Relaxed point defects in TiAl2BaAc2O9 (Cmmm)

Each is one defect in a periodic cell, named by the atoms that it adds and removes. Nearby atoms may have rearranged, and its site needn't be the most stable one. Unless it was free, the lattice is the bulk crystal's, which may come from another functional.

One interstitial Ag atom (Ac8AgAl8Ba4O36Ti4, charge +1), relaxed in r2SCAN:
61
Lattice="-8.287 2.7582 -3.9217 8.287 2.7582 -3.9217 0 -5.5163 -7.8433" pbc="T T T"
O 0.003 0.08 -13.743
O -1.45 -1.329 -11.868
O 1.455 -1.33 -11.869
O -4.098 -1.351 -11.779
O 4.104 -1.352 -11.777
Ti 0.003 0.005 -11.771
O -1.453 1.337 -11.677
O 1.459 1.335 -11.679
Ba 0.001 -2.749 -10.365
O -2.811 -2.752 -9.84
O 2.816 -2.752 -9.839
Ac -5.469 -2.745 -9.817
Ac 5.477 -2.745 -9.818
O 0.004 -0.07 -9.808
O -5.469 -0.004 -9.782
Ac -2.809 -0.014 -9.799
Ac 2.816 -0.014 -9.798
O 5.477 -0.003 -9.783
Ba 0.003 2.753 -9.742
O -1.598 -4.274 -7.858
O 1.606 -4.277 -7.857
O -1.406 4.138 -7.854
O 1.411 4.137 -7.853
Al -2.844 -2.759 -7.846
Ag 0.007 -2.801 -7.846
Al 2.852 -2.76 -7.847
O -4.173 -1.4 -7.841
O 4.18 -1.401 -7.842
O -1.572 -1.264 -7.843
O 1.581 -1.262 -7.842
Al -5.45 -0.007 -7.798
Ti 0.003 0.031 -7.843
Al 5.455 -0.007 -7.798
O -4.121 1.36 -7.84
O -1.409 1.364 -7.845
O 1.415 1.365 -7.845
O 4.126 1.36 -7.841
Al -2.794 2.755 -7.848
Al 2.799 2.756 -7.848
Ti 0.002 5.464 -7.848
Ba 0.003 2.756 -5.954
O 0.002 -0.066 -5.882
O -5.436 -0.006 -5.864
Ac -2.813 -0.014 -5.882
Ac 2.818 -0.014 -5.88
O 5.44 -0.005 -5.864
Ac -5.465 2.772 -5.894
O -2.844 2.76 -5.911
O 2.851 2.76 -5.91
Ac 5.471 2.772 -5.895
Ba 0.002 -2.743 -5.325
O -1.466 1.331 -4.014
O 1.471 1.332 -4.014
Al -2.83 2.766 -3.975
Al 2.835 2.766 -3.973
Ti 0.003 0.006 -3.92
O -4.161 1.398 -3.936
O 4.167 1.398 -3.935
O -1.471 -1.325 -3.834
O 1.475 -1.326 -3.834
O 0.003 0.072 -1.969

One interstitial Ag atom (Ac8AgAl8Ba4O36Ti4, charge +3), loosely relaxed in r2SCAN:
61
Lattice="-8.287 2.7582 -3.9217 8.287 2.7582 -3.9217 0 -5.5163 -7.8433" pbc="T T T"
Ac -2.388 -0.547 -13.772
O 0.049 -0.032 -13.735
O -4.108 -1.379 -11.786
O 4.171 -1.375 -11.781
Ti 0.008 0.011 -11.779
O -1.47 1.32 -11.809
O 1.398 1.445 -11.822
O -1.384 -1.422 -11.733
O 1.489 -1.298 -11.746
O -2.833 -2.773 -9.782
O 2.812 -2.799 -9.817
Ac -5.49 -2.718 -9.785
Ba 0.03 -2.73 -9.821
Ag 4.151 -1.37 -9.815
O -5.44 0.036 -9.848
Ac -2.782 -0.017 -9.846
O -0.033 0.054 -9.821
O 5.491 0.062 -9.812
Ac 2.402 0.572 -9.784
Ba -0.058 2.828 -9.82
Al -2.793 2.678 -7.953
O 1.457 -4.134 -7.854
Al -2.727 -2.709 -7.924
O -1.442 -1.36 -7.856
O 4.131 -1.362 -7.85
O 1.446 -1.304 -7.869
Al -5.49 0.096 -7.947
O -1.465 1.323 -7.885
O -4.147 1.392 -7.904
O 4.125 1.409 -7.864
O -1.39 4.083 -7.919
O -1.431 -4.19 -7.843
Al 2.743 -2.786 -7.785
O -4.165 -1.358 -7.845
Ti -0.066 -0.019 -7.811
Al 5.551 0.059 -7.794
O 1.407 1.454 -7.793
Al 2.81 2.861 -7.757
O 1.481 4.216 -7.825
Ba -0.014 -2.763 -5.893
Ac -2.822 0.041 -5.88
O -0.029 0.01 -5.897
Ac 2.783 0.034 -5.916
O 5.436 -0.021 -5.933
O -5.476 0.146 -5.895
O -2.796 2.633 -5.892
Ac -5.45 2.74 -5.909
Ba 0.075 2.71 -5.889
Ac 5.521 2.746 -5.875
O 2.868 2.802 -5.854
O 1.446 -1.312 -3.98
Al 2.751 2.721 -3.993
O -1.44 -1.351 -3.929
Ti 0.008 0.012 -3.936
O -1.431 1.334 -3.888
O -4.125 1.39 -3.883
O 1.456 1.372 -3.939
O 4.178 1.371 -3.926
Al -2.781 2.685 -3.841
O 0.045 0.013 -1.973
Ti 0.083 0.042 -0.061

One interstitial Ag atom (Ac8AgAl8Ba4O36Ti4, charge +2, atomic moments summing to 0.9 μB), loosely relaxed in r2SCAN:
61
Lattice="-8.287 2.7582 -3.9217 8.287 2.7582 -3.9217 0 -5.5163 -7.8433" pbc="T T T"
O 0.002 0.075 -13.745
O -1.459 -1.326 -11.867
O 1.464 -1.328 -11.867
O -4.131 -1.365 -11.791
O 4.136 -1.365 -11.79
Ti 0.003 0 -11.769
O -1.459 1.328 -11.675
O 1.466 1.327 -11.676
Ba 0.002 -2.756 -10.39
Ac -5.467 -2.742 -9.808
O -2.819 -2.746 -9.847
O 2.824 -2.747 -9.847
Ac 5.473 -2.742 -9.809
O 0.004 -0.074 -9.798
O -5.461 -0.013 -9.772
Ac -2.814 -0.018 -9.809
Ac 2.819 -0.018 -9.809
O 5.469 -0.012 -9.772
Ba 0.003 2.754 -9.752
O -1.526 -4.183 -7.856
O 1.532 -4.184 -7.855
O -1.414 4.162 -7.853
O 1.42 4.162 -7.853
Ti 0.003 5.419 -7.851
Al -2.855 -2.759 -7.848
Ag 0.003 -2.766 -7.844
Al 2.862 -2.759 -7.848
O -4.148 -1.394 -7.827
O 4.155 -1.394 -7.828
O -1.52 -1.34 -7.842
O 1.527 -1.34 -7.841
Al -5.445 -0.007 -7.794
Al 5.451 -0.007 -7.794
Ti 0.003 0.091 -7.843
O -1.415 1.348 -7.844
O 1.421 1.348 -7.844
O -4.125 1.364 -7.831
O 4.13 1.363 -7.832
Al -2.812 2.757 -7.848
Al 2.817 2.757 -7.848
O 0.003 -0.07 -5.89
O -5.44 -0.01 -5.858
Ac -2.816 -0.019 -5.868
Ac 2.822 -0.02 -5.867
O 5.445 -0.009 -5.858
Ac -5.465 2.776 -5.907
O -2.841 2.766 -5.917
Ba 0.003 2.759 -5.944
O 2.848 2.765 -5.917
Ac 5.471 2.776 -5.908
Ba 0.003 -2.757 -5.31
O -1.467 1.327 -4.018
O 1.473 1.327 -4.019
Al -2.836 2.764 -3.981
Al 2.841 2.764 -3.98
Ti 0.003 0.001 -3.924
O -4.157 1.393 -3.944
O 4.163 1.393 -3.943
O -1.467 -1.328 -3.833
O 1.473 -1.328 -3.834
O 0.003 0.071 -1.962
